Relaxed structures from a DFT study of these cases:
- a 2-atom Pt cluster on TiN(111), with a full layer of NH in the places of the next N
- a single Pt adatom on TiN(111), with a full layer of NH in the places of the next N
- a 3-atom Pt cluster on TiN(111), with a full layer of NH in the places of the next N
- a 4-atom Pt cluster on TiN(111), with a full layer of NH in the places of the next N
- a 5-atom Pt cluster on TiN(111), with a full layer of NH in the places of the next N
- a 6-atom Pt cluster on TiN(111), with a full layer of NH in the places of the next N

They can include metastable forms and reference structures, such as a clean host or a free molecule. Learned potentials proposed many of the starting structures, and made any amorphous part.

A slab (H12N48O12Pt6Ti48, net moment 1.4 μB), relaxed in PBEsol with the first 48 atoms held:
126
Lattice="10.3475 0 0 -5.1737 8.9612 0 0 0 28.9" pbc="T T F"
O 1.725 0 2
O 6.898 0 2
O -0.862 1.494 2
O 4.311 1.494 2
O 1.725 2.987 2
O 6.898 2.987 2
O -0.862 4.481 2
O 4.311 4.481 2
O -3.449 5.974 2
O 1.725 5.974 2
O -0.862 7.468 2
O 4.311 7.468 2
Ti 3.449 0 2.95
Ti 8.623 0 2.95
Ti 0.862 1.494 2.95
Ti 6.036 1.494 2.95
Ti -1.725 2.987 2.95
Ti 3.449 2.987 2.95
Ti 0.862 4.481 2.95
Ti 6.036 4.481 2.95
Ti -1.725 5.974 2.95
Ti 3.449 5.974 2.95
Ti -4.312 7.468 2.95
Ti 0.862 7.468 2.95
N 0 0 4.17
N 5.174 0 4.17
N 2.587 1.494 4.17
N 7.761 1.494 4.17
N 0 2.987 4.17
N 5.174 2.987 4.17
N -2.587 4.481 4.17
N 2.587 4.481 4.17
N 0 5.974 4.17
N 5.174 5.974 4.17
N -2.587 7.468 4.17
N 2.587 7.468 4.17
Ti 1.725 0 5.389
Ti 6.898 0 5.389
Ti -0.862 1.494 5.389
Ti 4.311 1.494 5.389
Ti 1.725 2.987 5.389
Ti 6.898 2.987 5.389
Ti -0.862 4.481 5.389
Ti 4.311 4.481 5.389
Ti -3.449 5.974 5.389
Ti 1.725 5.974 5.389
Ti -0.862 7.468 5.389
Ti 4.311 7.468 5.389
N 3.452 0.005 6.596
N 0.857 1.491 6.596
N 6.038 1.491 6.597
N 3.445 2.987 6.597
N 8.617 2.987 6.595
N 0.857 4.483 6.596
N 6.038 4.484 6.597
N -1.72 5.978 6.596
N 3.452 5.97 6.596
N -4.31 7.473 6.596
N 0.863 7.463 6.596
N 3.454 8.958 6.596
Ti 0 0 7.829
Ti 2.582 1.493 7.802
Ti 7.763 1.49 7.801
Ti -0.003 2.987 7.808
Ti 5.174 2.987 7.803
Ti -2.584 4.485 7.801
Ti 2.582 4.482 7.802
Ti 0 5.975 7.829
Ti 5.176 5.979 7.802
Ti -2.585 7.471 7.809
Ti 2.589 7.465 7.809
Ti 0.002 8.957 7.802
N 1.74 0.015 9.016
N 4.316 1.501 9.018
N 9.463 1.498 9.015
N 1.722 2.987 9.02
N 6.889 2.987 9.019
N -0.884 4.476 9.015
N 4.316 4.474 9.018
N -3.447 5.976 9.021
N 1.74 5.959 9.016
N 4.319 7.445 9.017
N -0.855 7.49 9.017
N 1.726 8.96 9.021
Ti 3.448 -0.001 10.204
Ti 0.813 1.5 10.212
Ti 6.047 1.475 10.244
Ti -1.72 2.987 10.2
Ti 3.426 2.987 10.237
Ti 0.813 4.474 10.212
Ti 6.047 4.499 10.244
Ti -1.704 6.021 10.214
Ti 3.449 5.975 10.204
Ti 0.894 7.429 10.215
Ti -4.28 7.506 10.214
Ti 3.47 8.915 10.215
N 5.173 2.987 11.127
N -0.062 2.987 11.319
N 0.001 5.976 11.311
N 2.619 7.413 11.321
N -2.555 7.523 11.321
N -5.172 8.959 11.311
N 7.779 1.401 11.435
N 2.498 1.531 11.436
N 2.498 4.444 11.436
N -2.569 4.574 11.436
N 5.25 6.021 11.438
N 0.076 8.915 11.438
H 2.43 0.762 12.126
H 8.471 1.73 12.131
H -1.876 4.245 12.131
H 2.43 5.212 12.127
H 4.649 6.473 12.148
H -0.525 8.463 12.148
H 5.108 2.987 12.177
H 0 0.009 12.337
H 0.225 2.987 12.309
H 0 5.966 12.337
H -2.697 7.268 12.309
H 2.477 7.668 12.31
Pt 6.217 1.22 12.846
Pt 6.217 4.754 12.846
Pt 3.089 2.987 12.851
Pt 4.419 1.673 14.549
Pt 6.804 2.987 14.54
Pt 4.419 4.301 14.549
